Relaxed point defects in Sc4Bi3Te (Cmmm)

Each is one defect in a periodic cell, named by the atoms that it adds and removes. Nearby atoms may have rearranged, and its site needn't be the most stable one. Unless it was free, the lattice is the bulk crystal's, which may come from another functional.

One interstitial Cl atom (Bi24ClSc32Te8), relaxed in r2SCAN+rVV10 with the lattice free:
65
Lattice="-8.4641 0 -8.4844 16.9282 0 0 0 -11.9508 0" pbc="T T T"
Bi 2.111 -9.008 -8.453
Bi 6.358 -9.008 -8.453
Sc -6.329 -0.024 -8.477
Sc -2.13 -0.024 -8.477
Sc 2.041 -6.016 -8.386
Sc 6.429 -6.016 -8.386
Bi -6.303 -3.017 -8.432
Bi -2.156 -3.017 -8.432
Te -4.229 -6.212 -6.749
Te 0.026 -11.945 -6.372
Te 8.443 -11.945 -6.372
Sc -4.229 -9.083 -6.401
Sc -0.013 -8.971 -6.37
Sc 8.483 -8.971 -6.37
Sc 0.086 -2.996 -6.427
Sc 4.235 -3.003 -6.37
Sc 8.383 -2.996 -6.427
Bi -4.229 -0.081 -6.353
Bi 4.235 -0.029 -6.377
Sc 4.235 -9.015 -6.331
Bi -0.047 -5.984 -6.337
Te 4.235 -6.009 -6.313
Bi 8.516 -5.984 -6.337
Sc -4.229 -3.062 -6.248
Sc -2.115 -11.859 -4.243
Sc 10.584 -11.859 -4.243
Bi 2.1 -8.975 -4.243
Bi 6.369 -8.975 -4.243
Bi -2.136 -8.908 -4.243
Bi 10.605 -8.908 -4.243
Sc 2.094 -5.984 -4.243
Sc 6.375 -5.984 -4.243
Sc -2.103 -5.93 -4.243
Sc 10.572 -5.93 -4.243
Cl -4.229 -4.594 -4.243
Bi 2.145 -2.995 -4.243
Bi 6.324 -2.995 -4.243
Bi -1.831 -2.795 -4.243
Bi 10.3 -2.795 -4.243
Sc 2.164 -0.001 -4.243
Sc 6.305 -0.001 -4.243
Sc 4.235 -9.015 -2.155
Te 4.235 -6.009 -2.173
Sc 12.699 -3.062 -2.238
Te 0.026 -11.945 -2.115
Te 8.443 -11.945 -2.115
Sc 12.699 -9.083 -2.085
Sc -0.013 -8.971 -2.116
Sc 8.483 -8.971 -2.116
Bi -0.047 -5.984 -2.149
Bi 8.516 -5.984 -2.149
Sc 0.086 -2.996 -2.06
Sc 4.235 -3.003 -2.116
Sc 8.383 -2.996 -2.06
Bi 12.699 -0.081 -2.134
Bi 4.235 -0.029 -2.11
Te 12.699 -6.212 -1.737
Sc 2.041 -6.016 -0.101
Sc 6.429 -6.016 -0.101
Bi 10.625 -3.017 -0.054
Bi 14.772 -3.017 -0.054
Bi 2.111 -9.008 -0.033
Bi 6.358 -9.008 -0.033
Sc 10.6 -0.024 -0.01
Sc 14.798 -0.024 -0.01
